Relaxed structures from a DFT study of gaseous MoCp2F; name: bis(cyclopentadienyl)fluoromolybdenum

They can include metastable forms and fragments. An ion may have rearranged or come apart. Learned potentials proposed many of the starting structures.

The neutral form of MoCp2F (10 C, 1 F, 10 H and 1 Mo atoms, doublet), relaxed in ωB97X-D3(BJ):
22
pbc="F F F"
Mo -0.187 0.207 0.353
C 1.145 0.717 -1.399
C 1.985 0.601 -0.247
C 1.622 1.64 0.648
C 0.56 2.378 0.048
C 0.251 1.826 -1.219
H 1.203 0.093 -2.288
H 2.779 -0.128 -0.097
H 2.042 1.814 1.638
H 0.006 3.178 0.537
H -0.474 2.205 -1.936
C -1.807 -1.128 -0.585
C -1.952 -1.218 0.821
C -0.778 -1.79 1.391
C 0.128 -2.059 0.332
C -0.505 -1.655 -0.885
H -2.555 -0.789 -1.298
H -2.788 -0.817 1.393
H -0.59 -1.942 2.452
H 1.11 -2.519 0.429
H -0.088 -1.771 -1.883
F -1.107 1.158 1.796

The cation of MoCp2F (10 C, 1 F, 10 H and 1 Mo atoms, charge +1, singlet), relaxed in ωB97X-D3(BJ):
22
pbc="F F F"
Mo 0.217 -0.454 0.182
C 2.411 0.34 0.024
C 1.96 0.538 1.35
C 0.83 1.407 1.328
C 0.623 1.771 -0.04
C 1.571 1.076 -0.855
H 3.209 -0.34 -0.281
H 2.356 0.035 2.233
H 0.297 1.796 2.195
H -0.099 2.502 -0.392
H 1.682 1.155 -1.936
C -1.829 -1.553 0.429
C -2.025 -0.146 0.495
C -1.66 0.383 -0.783
C -1.172 -0.682 -1.605
C -1.308 -1.878 -0.845
H -1.966 -2.253 1.255
H -2.451 0.406 1.332
H -1.789 1.413 -1.102
H -0.852 -0.609 -2.643
H -0.978 -2.87 -1.158
F 0.972 -2.035 0.815

The anion of MoCp2F (10 C, 1 F, 10 H and 1 Mo atoms, charge -1, singlet), relaxed in ωB97X-D3(BJ):
22
pbc="F F F"
Mo -0.253 0.223 0.208
C 1.149 0.74 -1.419
C 1.901 0.473 -0.219
C 1.589 1.496 0.749
C 0.64 2.35 0.122
C 0.363 1.931 -1.209
H 1.213 0.182 -2.354
H 2.635 -0.321 -0.085
H 2.023 1.614 1.74
H 0.094 3.14 0.639
H -0.279 2.429 -1.933
C -1.869 -1.249 -0.52
C -1.889 -1.25 0.903
C -0.645 -1.684 1.439
C 0.209 -1.936 0.304
C -0.541 -1.669 -0.896
H -2.697 -1.018 -1.188
H -2.704 -0.843 1.502
H -0.401 -1.837 2.489
H 1.224 -2.33 0.353
H -0.194 -1.824 -1.918
F -1.571 1.384 1.294
